Relaxed structures from a DFT study of the reaction Si-C + HF → Si-F + H-C of one molecule with one Si-C bond in amorphous SiBCN with 8% H (modelled as Si28B24N54C8H10)

They can include metastable forms, forms that only their symmetry keeps from distorting, and reference structures, such as a clean host or a free molecule. Many lattices were held, and may come from another functional. Learned potentials proposed many of the starting structures, and made any amorphous part.

A cell of the film after the reaction (24 B, 8 C, 1 F, 11 H, 54 N and 28 Si atoms), relaxed in r2SCAN+rVV10:
126
Lattice="10.8446 0.0363 -0.2325 0.0377 11.1321 0.0623 -0.2344 0.0622 10.9848" pbc="T T T"
N 6.081 0.53 0.058
N 4.633 4.004 0.098
H 0.343 0.049 0.241
H 8.631 0.907 0.179
N 8.033 6.851 0.167
N 3.756 1.044 0.306
B 2.205 7.299 0.26
Si 3.338 2.876 0.372
N 8.256 1.775 0.549
N 3.639 7.697 0.502
C 7.375 4.069 0.55
H 0.234 7.871 0.731
C 1.255 0.118 0.863
F 0.175 2.685 0.919
B 5.841 4.54 0.872
N 1.199 8.167 0.878
B 6.268 8.998 1.307
Si 5.201 0.306 1.5
Si 7.295 6.674 1.687
Si 1.112 1.733 1.818
N 5.763 5.708 1.75
N 5.123 9.761 1.772
Si 1.291 9.597 1.92
N 2.604 2.637 1.965
B 8.114 4.265 2.009
Si 3.946 8.499 2.093
Si 7.74 1.647 2.191
N 7.001 8.255 2.297
N 8.581 0.255 2.619
N 6.063 1.188 2.644
N 8.259 5.609 2.57
H 2.752 5.143 2.77
N 2.73 9.435 2.798
N 8.368 3.137 2.903
H 8.044 10.61 2.994
N 0.033 9.737 3.076
Si 4.892 5.724 3.241
Si 10.133 0.15 3.268
N 0.277 1.542 3.301
N 3.533 4.713 3.266
N 4.391 7.369 3.362
Si 3.278 3.049 3.564
B 6.75 8.318 3.733
Si 7.682 5.756 4.17
B 2.868 9.993 4.2
Si 5.354 0.895 4.259
N 6.056 5.112 4.433
C 3.689 0.099 4.533
B 0.648 2.328 4.47
N 4.723 2.572 4.474
N 7.438 7.388 4.547
N 5.739 9.033 4.515
Si 8.779 3.309 4.626
B 4.662 8.093 4.623
N 2.05 2.611 4.726
Si 0.101 9.263 4.803
H 10.446 7.017 4.947
N 8.921 5.006 5.034
C 10.031 10.87 5.071
N 10.113 7.941 5.205
N 10.421 2.734 5.253
Si 5.787 3.657 5.327
C 1.853 9.098 5.264
N 6.759 11.118 5.282
N 7.309 2.814 5.354
H 7.021 7.414 5.477
B 6.107 9.86 5.631
Si 2.8 1.298 5.73
H 2.651 4.047 5.684
N 3.992 7.89 5.859
Si 8.429 10.846 5.866
B 2.541 7.867 6.008
H 7.362 2.16 6.122
N 2.911 4.869 6.237
B 9.124 7.976 6.23
N 1.417 0.365 6.316
Si 10.59 0.974 6.364
B 8.961 5.33 6.434
B 2.039 10.148 6.387
N 8.501 9.246 6.632
B 1.869 5.579 6.948
N 8.785 6.683 6.943
N 8.865 0.915 6.997
N 5.115 3.81 6.969
N 5.917 9.417 7.058
Si -0.136 3.528 7.23
B 3.91 4.619 7.242
N 2.164 6.999 7.19
N 9.132 4.126 7.265
Si 4.365 8.787 7.301
N 3.091 9.943 7.34
H 5.728 0.607 7.537
C 3.426 1.804 7.489
B 4.922 2.438 7.476
N 6.067 1.561 7.66
N 0.909 4.81 7.78
N 0.328 2.087 7.916
Si 7.441 9.316 7.932
Si 7.717 1.307 8.244
B 3.229 6.77 8.212
Si 3.277 0.118 8.293
B 8.211 6.655 8.26
B 8.38 4.047 8.488
Si 1.86 2.053 8.671
C 3.508 5.263 8.696
N 4.092 7.834 8.689
N 7.98 5.369 8.929
N 7.732 7.901 8.88
N 7.522 10.755 8.969
N 8.025 2.797 9.21
Si 1.851 4.864 9.336
N 4.622 10.903 9.337
N 2.006 0.479 9.414
B 4.445 5.037 9.936
N 2.012 3.223 9.991
Si 6.174 10.479 9.976
N 5.488 6.029 10.099
Si 4.726 7.625 10.274
B 7.347 7.944 10.264
B 4.587 0.66 10.372
Si 7.139 5.547 10.367
N 1.458 6.145 10.509
B 7.701 2.89 10.673
H 0.446 6.121 10.671
C 6.159 8.816 10.739
B 2.155 0.469 10.83

A cell of the film after the gas was taken out (24 B, 8 C, 10 H, 54 N and 28 Si atoms), relaxed in r2SCAN+rVV10:
124
Lattice="10.8446 0.0363 -0.2325 0.0377 11.1321 0.0623 -0.2344 0.0622 10.9848" pbc="T T T"
N 6.137 0.544 0.023
N 4.608 4.035 0.103
H 8.744 0.962 0.173
N 8.02 6.866 0.156
N 3.833 1.131 0.26
B 2.183 7.25 0.253
Si 3.339 2.872 0.395
N 8.334 1.818 0.536
C 7.363 4.079 0.538
N 3.62 7.667 0.497
H 0.196 7.767 0.704
B 5.829 4.554 0.862
N 1.154 8.071 0.871
C 1.649 11.106 1.137
B 6.228 9.024 1.29
Si 5.206 0.336 1.435
N 5.763 5.717 1.746
Si 7.284 6.702 1.677
N 5.066 9.789 1.741
Si 1.256 9.496 1.892
B 8.108 4.29 1.995
N 2.763 2.602 2.054
Si 3.933 8.472 2.08
Si 7.761 1.67 2.161
N 6.971 8.289 2.28
Si 1.901 1.117 2.407
N 8.605 0.288 2.596
N 6.066 1.202 2.603
N 8.255 5.635 2.555
N 8.379 3.161 2.887
H 2.723 5.253 2.924
N 2.65 9.204 2.871
H 8.075 10.645 2.987
N 0.013 9.694 3.076
Si 10.165 0.139 3.225
Si 4.922 5.738 3.248
N 0.447 1.447 3.332
N 3.531 4.792 3.339
N 4.452 7.373 3.353
Si 3.321 3.138 3.62
B 6.704 8.338 3.715
Si 5.333 0.916 4.194
Si 7.69 5.776 4.16
B 2.775 9.904 4.167
C 3.51 0.171 4.321
N 6.079 5.105 4.434
B 0.671 2.331 4.46
N 4.741 2.578 4.494
N 7.397 7.406 4.527
N 5.698 9.061 4.514
Si 8.79 3.33 4.607
B 4.642 8.098 4.618
N 2.058 2.68 4.752
Si 0.057 9.256 4.8
H 10.415 7.009 4.941
N 8.936 5.028 5.017
C 9.996 10.877 5.041
N 10.417 2.729 5.226
N 10.075 7.933 5.192
Si 5.813 3.662 5.348
C 1.801 9.098 5.298
N 6.69 11.146 5.271
N 7.332 2.828 5.352
H 6.981 7.423 5.458
B 6.085 9.868 5.63
Si 2.751 1.337 5.741
H 2.641 4.066 5.709
N 3.955 7.897 5.845
Si 8.395 10.86 5.838
B 2.504 7.868 6.019
H 7.41 2.153 6.098
N 2.909 4.893 6.25
B 9.088 7.98 6.212
N 1.385 0.382 6.299
Si 10.554 0.983 6.338
B 8.955 5.342 6.421
B 2.01 10.169 6.387
N 8.466 9.256 6.601
N 8.754 6.691 6.929
N 8.83 0.927 6.969
Si 10.701 3.564 6.993
N 5.11 3.821 6.975
B 1.857 5.584 6.957
N 5.899 9.412 7.048
N 9.125 4.139 7.249
N 2.134 7.008 7.202
B 3.909 4.638 7.251
Si 4.344 8.794 7.289
N 3.107 9.989 7.295
C 3.402 1.812 7.494
B 4.902 2.449 7.479
H 5.703 0.619 7.55
N 6.048 1.573 7.657
N 0.901 4.8 7.778
N 0.296 2.081 7.916
Si 7.426 9.321 7.916
Si 7.698 1.314 8.232
B 8.191 6.664 8.25
B 3.2 6.778 8.219
Si 3.26 0.128 8.31
B 8.367 4.058 8.47
Si 1.809 2.028 8.721
C 3.493 5.27 8.702
N 4.061 7.851 8.682
N 7.969 5.378 8.919
N 7.715 7.91 8.868
N 7.515 10.756 8.94
N 8.015 2.809 9.19
Si 1.842 4.841 9.335
N 4.632 10.929 9.32
N 1.999 0.462 9.446
B 4.427 5.053 9.942
N 1.967 3.22 10.03
Si 6.175 10.478 9.955
N 5.478 6.043 10.087
B 4.638 0.722 10.326
Si 4.704 7.631 10.265
B 7.329 7.956 10.254
Si 7.124 5.559 10.356
N 1.441 6.112 10.49
H 0.428 6.098 10.636
B 7.712 2.908 10.657
C 6.134 8.824 10.724
B 2.191 0.428 10.886

A cell of the film after the reaction (24 B, 8 C, 1 F, 11 H, 54 N and 28 Si atoms), relaxed in r2SCAN+rVV10:
126
Lattice="10.8446 0.0363 -0.2325 0.0377 11.1321 0.0623 -0.2344 0.0622 10.9848" pbc="T T T"
N 6.089 0.866 -0.039
N 4.561 3.956 0.054
H 8.897 1.047 0.183
N 3.757 1.056 0.216
N 7.831 6.928 0.178
C 7.518 9.512 0.202
Si 3.279 2.814 0.335
B 2.051 7.163 0.266
N 8.413 1.865 0.545
C 7.327 4.093 0.524
N 3.493 7.54 0.462
H 8.454 10.005 0.511
B 5.78 4.523 0.818
H 0.09 7.748 0.752
N 1.062 8.02 0.889
C 1.507 11.098 1.024
Si 5.22 0.378 1.375
B 6.569 9.237 1.435
N 5.199 9.775 1.607
N 5.681 5.706 1.682
Si 7.194 6.712 1.713
Si 1.235 9.484 1.852
N 2.669 2.587 1.982
B 8.051 4.314 1.999
Si 3.983 8.479 1.985
Si 7.768 1.696 2.149
Si 1.687 1.177 2.224
N 6.987 8.253 2.406
N 8.567 0.303 2.63
N 6.071 1.186 2.589
N 8.169 5.651 2.579
N 2.701 9.267 2.747
H 2.67 5.175 2.806
N 8.352 3.191 2.879
N 0.012 9.698 3.05
H 8.002 10.741 3.126
Si 10.135 0.124 3.219
Si 4.846 5.719 3.194
N 0.351 1.477 3.276
N 3.468 4.747 3.272
N 4.415 7.371 3.295
Si 3.275 3.085 3.564
B 6.665 8.304 3.807
B 2.806 9.911 4.094
Si 5.315 0.879 4.172
Si 7.613 5.783 4.19
C 3.568 0.113 4.343
B 0.631 2.334 4.429
N 4.702 2.551 4.439
N 5.998 5.097 4.383
N 5.634 9.072 4.507
Si 8.748 3.353 4.6
B 4.595 8.083 4.571
N 2.035 2.608 4.705
N 7.323 7.384 4.659
Si 0.059 9.236 4.774
H 10.361 7.003 4.935
N 8.864 5.047 5.045
C 10.001 10.849 5.024
N 10.392 2.772 5.183
N 10.042 7.937 5.175
C 1.818 9.073 5.223
N 7.277 2.843 5.314
Si 5.748 3.656 5.293
N 6.684 11.112 5.277
H 2.554 3.965 5.644
H 6.87 7.37 5.573
B 6.057 9.84 5.648
Si 2.768 1.274 5.694
N 3.931 7.817 5.802
Si 8.393 10.867 5.822
B 2.472 7.811 5.929
H 7.3 2.093 5.986
N 2.803 4.798 6.189
B 9.059 8.007 6.209
N 1.401 0.332 6.259
Si 10.574 0.94 6.299
B 2.044 10.127 6.346
B 8.911 5.378 6.45
N 8.477 9.293 6.614
N 8.845 1.006 6.864
N 5.043 3.825 6.916
B 1.745 5.505 6.87
Si 10.636 3.519 6.958
N 8.725 6.738 6.971
N 2.012 6.929 7.063
N 5.905 9.333 7.056
B 3.808 4.577 7.185
Si 4.332 8.707 7.245
N 9.085 4.165 7.262
N 3.144 9.946 7.259
B 4.884 2.453 7.43
C 3.425 1.748 7.467
H 5.745 0.661 7.56
N 6.054 1.63 7.605
N 0.819 4.753 7.744
N 0.301 2.035 7.853
Si 7.446 9.391 7.937
Si 7.73 1.426 8.13
B 3.046 6.676 8.091
B 8.195 6.759 8.315
Si 3.416 11.184 8.366
B 8.363 4.128 8.497
Si 1.825 1.942 8.645
N 3.894 7.718 8.565
C 3.37 5.182 8.652
N 7.575 10.915 8.807
N 8 5.457 8.973
N 7.785 8.044 8.969
N 8.015 2.865 9.183
Si 1.731 4.765 9.297
N 2.047 0.375 9.376
N 4.76 10.85 9.36
B 4.357 4.921 9.861
N 1.907 3.135 9.977
N 5.395 5.923 9.966
Si 4.387 7.327 10.127
Si 6.455 10.756 10.061
B 4.609 0.737 10.278
Si 7.053 5.605 10.347
B 7.603 8.206 10.417
F 5.407 8.497 10.385
N 1.313 6.037 10.467
H 0.293 6.046 10.565
B 7.723 2.934 10.657
B 2.158 0.374 10.822

A cell of the film after the reaction (24 B, 8 C, 1 F, 11 H, 54 N and 28 Si atoms), relaxed in r2SCAN+rVV10:
126
Lattice="10.8707 -0.2289 -0.0519 -0.2231 10.5665 0.1916 -0.0563 0.1841 11.2328" pbc="T T T"
H 8.908 4.266 0.105
H 7.144 0.131 0.196
N 10.807 -0.015 0.355
H 1.755 4.709 0.372
N 2.77 4.753 0.352
Si 4.95 7.113 0.41
N 2.247 0.993 0.627
Si 8.467 2.135 0.822
N 9.202 3.671 0.882
B 0.861 1.193 0.971
N 6.656 7.326 0.962
N 8.716 8.866 1.086
B 9.355 10.206 1.198
Si 5.599 2.968 1.467
N 3.739 6.993 1.563
N 8.977 0.73 1.71
N 6.941 1.968 1.689
N 4.191 10.101 1.709
Si 3.633 5.268 1.761
Si 3.283 0.801 1.976
N 0.591 2.098 2.038
C 5.405 4.711 2.059
B 9.295 4.253 2.209
Si 7.026 5.909 2.196
Si 7.589 8.398 2.34
N 4.327 2.157 2.503
N 8.672 5.469 2.568
Si 7.607 0.798 2.761
N 6.764 9.756 2.902
B 0.461 3.132 3.039
B 0.666 1.087 3.131
H 5.218 4.539 3.114
Si 5.069 9.611 3.131
N 10.008 3.482 3.215
Si 3.22 7.199 3.171
N 2.795 5.438 3.301
H 0.921 7.563 3.323
C 2.088 0.503 3.426
F 7.067 3.816 3.477
N 1.799 8.048 3.522
C 7.385 7.136 3.612
N 4.6 8.098 3.809
N 10.536 0.887 4.101
B 8.586 6.113 4.121
N 5.198 0.189 4.186
Si 4.808 1.824 4.193
N 7.945 1.58 4.275
B 2.356 1.873 4.307
Si 9.511 2.299 4.338
C 1.504 3.163 4.278
B 2.53 4.392 4.372
Si 1.622 9.43 4.49
Si 5.909 7.317 4.621
N 9.857 6.708 4.743
Si 6.571 4.391 4.914
N 5.413 5.688 4.851
H 10.503 5.924 4.877
N 0.02 9.508 5.174
B 0.166 0.34 5.295
N 3.439 1.786 5.285
N 8.093 5.067 5.258
H 5.067 10.304 5.291
C 5.835 2.754 5.435
B 7.165 1.857 5.492
N 3.372 4.451 5.526
B 4.165 5.672 5.581
B 0.698 2.564 5.693
N 10.199 2.799 5.869
Si 10.24 7.919 5.912
N 2.6 9.391 5.906
N 6.196 7.972 6.235
Si 2.891 0.466 6.288
C 1.035 1.129 6.422
Si 4.322 3.367 6.478
C 3.791 6.739 6.634
N 7.871 1.417 6.671
B 8.163 5.192 6.696
B 7.577 7.662 6.663
N 8.723 8.547 6.733
N 0.755 7.535 6.909
B 5.112 7.462 7.032
Si 2.464 7.983 6.95
Si 9.182 2.522 7.193
N 5.281 4.63 7.407
N 7.754 6.4 7.383
H 0.597 6.631 7.36
N 8.234 3.949 7.494
N 3.993 0.193 7.598
B 7.273 1.112 7.942
N 3.568 2.739 7.918
B 4.308 5.697 7.971
Si 0.4 0.721 8.182
Si 6.648 3.951 8.207
Si 8.641 9.233 8.362
N 5.21 7.128 8.508
Si 4.589 1.496 8.553
N 10.004 1.703 8.557
C 6.3 2.124 8.639
N 2.98 8.557 8.568
N 8.065 0.131 8.69
N 10.257 9.568 8.722
B 2.788 10.02 8.662
H 0.032 9.012 8.842
B 2.949 3.651 8.865
Si 6.966 6.666 8.892
N 3.32 5.066 9.015
N 1.885 0.258 9.06
B 4.198 8.095 9.206
B 8.819 1.233 9.355
N 7.788 8.085 9.519
N 6.883 5.089 9.575
N 2.132 2.927 9.804
B 6.698 2.412 10.119
N 4.224 0.872 10.153
Si 2.551 1.313 10.23
N 8.074 2.006 10.396
B 3.511 5.286 10.431
B 5.845 4.754 10.516
N 4.504 8.553 10.544
H 1.808 3.44 10.611
N 4.851 5.78 10.858
N 5.809 3.354 10.951
Si 7.427 8.715 11.097
N 6.388 10.085 11.214
H 0.092 10.257 11.242
Si 4.693 10.148 11.261

A cell of the film after the reaction (24 B, 8 C, 1 F, 11 H, 54 N and 28 Si atoms), relaxed in r2SCAN+rVV10:
126
Lattice="10.8446 0.0363 -0.2325 0.0377 11.1321 0.0623 -0.2344 0.0622 10.9848" pbc="T T T"
N 6.146 0.558 0.002
N 4.558 4.046 0.128
N 7.992 6.883 0.142
H 8.796 0.985 0.191
B 2.14 7.299 0.203
N 3.851 1.18 0.255
N 8.354 1.829 0.542
Si 3.278 2.903 0.474
C 7.354 4.087 0.537
N 3.588 7.667 0.472
H 0.15 7.85 0.572
N 1.104 8.138 0.778
B 5.803 4.571 0.852
C 1.723 11.123 1.143
B 6.194 9.037 1.268
Si 5.201 0.343 1.399
N 5.746 5.733 1.74
Si 7.262 6.722 1.665
N 5.026 9.799 1.716
Si 1.226 9.518 1.834
B 8.097 4.306 1.99
Si 3.903 8.466 2.048
N 2.801 2.571 2.116
Si 7.774 1.68 2.155
N 6.946 8.315 2.262
Si 2.073 1.015 2.535
N 8.242 5.656 2.539
N 8.632 0.315 2.598
N 6.089 1.188 2.561
N 2.577 9.108 2.838
N 8.377 3.177 2.885
H 8.122 10.63 2.914
H 2.67 5.349 3.068
N 0.007 9.711 3.053
Si 10.191 0.162 3.221
Si 4.909 5.762 3.241
N 4.451 7.397 3.339
N 0.519 1.42 3.364
N 3.501 4.843 3.367
Si 3.317 3.189 3.631
B 6.671 8.36 3.697
C 3.324 0.206 4.06
Si 5.34 0.952 4.121
Si 7.684 5.797 4.143
B 2.686 9.846 4.095
N 4.775 2.611 4.387
N 6.073 5.133 4.423
B 0.689 2.331 4.468
N 7.37 7.428 4.507
N 5.668 9.085 4.511
Si 8.788 3.344 4.603
B 4.618 8.114 4.61
N 2.073 2.701 4.786
Si 0.033 9.262 4.779
H 10.398 7.018 4.939
N 8.938 5.048 4.993
C 9.994 10.885 5.034
N 10.423 2.723 5.247
N 10.05 7.942 5.176
N 6.657 11.168 5.249
N 7.328 2.834 5.339
Si 5.806 3.679 5.303
C 1.781 9.118 5.296
H 6.95 7.436 5.436
Si 2.725 1.244 5.574
B 6.06 9.887 5.625
H 2.602 4.033 5.755
N 3.931 7.91 5.836
Si 8.376 10.868 5.811
B 2.481 7.867 6.024
H 7.421 2.245 6.156
B 9.05 7.988 6.186
Si 10.525 0.99 6.347
N 2.879 4.868 6.282
N 1.393 0.423 6.391
B 8.925 5.36 6.399
B 1.961 10.156 6.443
H 4.646 0.465 6.51
N 8.415 9.261 6.566
C 4.003 1.276 6.891
N 5.097 3.773 6.94
N 8.716 6.704 6.907
N 8.842 0.891 6.966
Si 10.649 3.575 7.011
B 1.827 5.569 6.981
N 5.856 9.452 7.052
N 9.071 4.158 7.218
N 2.125 6.997 7.199
B 5.103 2.336 7.296
B 3.885 4.577 7.266
Si 4.308 8.785 7.298
N 2.999 9.906 7.383
H 5.958 0.648 7.587
N 6.248 1.613 7.737
N 0.832 4.826 7.8
Si 7.406 9.334 7.907
N 0.084 2.088 8.031
F 2.535 2.736 7.963
Si 3.269 0.174 8.224
B 8.159 6.672 8.232
B 3.191 6.75 8.219
Si 7.84 1.313 8.307
B 8.383 4.08 8.476
C 3.455 5.24 8.725
N 4.072 7.807 8.668
N 7.68 7.915 8.848
N 7.961 5.392 8.917
Si 1.449 2.101 9.015
N 7.551 10.738 8.969
N 8.13 2.836 9.233
N 4.616 10.979 9.301
N 2.046 0.575 9.42
Si 1.786 4.862 9.372
Si 6.157 10.493 9.934
B 4.389 5.043 9.96
N 5.458 6.021 10.097
B 7.296 7.966 10.235
B 4.646 0.772 10.303
N 1.755 3.3 10.257
Si 4.684 7.615 10.258
Si 7.111 5.562 10.353
N 1.387 6.19 10.435
H 0.37 6.202 10.548
B 7.755 2.931 10.672
C 6.099 8.831 10.702
B 2.255 0.462 10.898

A cell of the film after the gas was taken out (24 B, 8 C, 10 H, 54 N and 28 Si atoms), relaxed in r2SCAN+rVV10:
124
Lattice="10.8446 0.0363 -0.2325 0.0377 11.1321 0.0623 -0.2344 0.0622 10.9848" pbc="T T T"
N 6.155 0.498 0.052
N 4.615 3.987 0.13
H 8.762 0.926 0.2
N 8.018 6.819 0.18
N 3.854 1.093 0.291
B 2.187 7.212 0.282
Si 3.349 2.825 0.438
N 3.626 7.625 0.526
N 8.346 1.78 0.56
C 7.37 4.036 0.562
H 0.201 7.738 0.727
B 5.837 4.5 0.886
N 1.16 8.04 0.893
C 1.698 11.07 1.194
B 6.232 8.98 1.314
Si 5.218 0.296 1.46
Si 7.285 6.655 1.702
N 5.763 5.66 1.774
N 5.072 9.749 1.768
Si 1.268 9.46 1.919
B 8.117 4.248 2.02
N 2.807 2.565 2.108
Si 3.94 8.431 2.107
Si 7.774 1.629 2.185
N 6.97 8.242 2.304
Si 1.986 1.049 2.504
N 8.621 0.248 2.615
N 6.078 1.163 2.629
N 8.259 5.594 2.581
N 8.393 3.121 2.911
N 2.654 9.144 2.909
H 2.733 5.219 2.996
H 8.095 10.601 3.007
N 0.022 9.652 3.101
Si 10.183 0.104 3.244
Si 4.944 5.696 3.28
N 0.476 1.395 3.359
N 4.465 7.328 3.379
N 3.526 4.776 3.46
Si 3.323 3.097 3.688
B 6.704 8.295 3.741
Si 5.339 0.881 4.217
Si 7.705 5.737 4.189
B 2.77 9.86 4.192
C 3.479 0.156 4.311
B 0.686 2.283 4.484
N 4.759 2.539 4.536
N 6.095 5.061 4.468
N 5.696 9.019 4.542
Si 8.812 3.29 4.631
N 7.402 7.367 4.553
B 4.642 8.056 4.645
N 2.058 2.642 4.785
Si 0.059 9.223 4.826
N 8.954 4.99 5.043
H 10.423 6.973 4.965
C 10.001 10.843 5.063
N 10.082 7.896 5.216
N 10.428 2.682 5.254
H 3.145 4.947 5.312
C 1.804 9.073 5.329
N 6.688 11.104 5.299
N 7.359 2.782 5.378
Si 5.844 3.613 5.387
H 6.99 7.385 5.486
B 6.088 9.826 5.659
Si 2.745 1.334 5.786
N 3.95 7.85 5.871
Si 8.403 10.821 5.864
H 7.451 2.113 6.129
B 2.497 7.846 6.054
B 9.098 7.941 6.238
N 1.392 0.352 6.336
N 2.932 4.842 6.301
Si 10.559 0.952 6.363
B 8.974 5.303 6.448
B 2.019 10.145 6.417
N 8.473 9.216 6.625
N 8.838 0.886 6.996
N 5.149 3.787 7.01
B 1.874 5.557 6.996
N 8.765 6.652 6.955
N 5.906 9.361 7.074
Si -0.115 3.492 7.248
N 2.115 6.99 7.229
N 9.152 4.106 7.279
B 3.911 4.556 7.282
Si 4.347 8.752 7.316
N 3.125 9.96 7.316
C 3.417 1.776 7.533
B 4.921 2.412 7.508
H 5.713 0.579 7.582
N 6.062 1.532 7.687
N 0.929 4.763 7.814
N 0.306 2.046 7.949
Si 7.435 9.278 7.942
B 3.2 6.733 8.244
Si 3.272 0.092 8.342
Si 7.71 1.272 8.261
B 8.197 6.622 8.274
B 8.385 4.018 8.493
C 3.487 5.215 8.729
N 4.057 7.806 8.708
Si 1.816 1.986 8.761
N 7.974 5.335 8.941
N 7.721 7.867 8.894
N 7.525 10.711 8.966
N 8.03 2.768 9.213
N 4.645 10.889 9.35
Si 1.846 4.796 9.377
N 2.013 0.42 9.483
B 4.426 5.003 9.969
Si 6.186 10.434 9.982
N 1.971 3.177 10.073
N 5.474 5.998 10.112
Si 4.706 7.587 10.291
B 7.332 7.911 10.278
B 4.655 0.684 10.355
Si 7.123 5.514 10.376
N 1.444 6.073 10.526
B 7.725 2.868 10.679
H 0.43 6.065 10.665
C 6.138 8.779 10.749
B 2.209 0.386 10.928
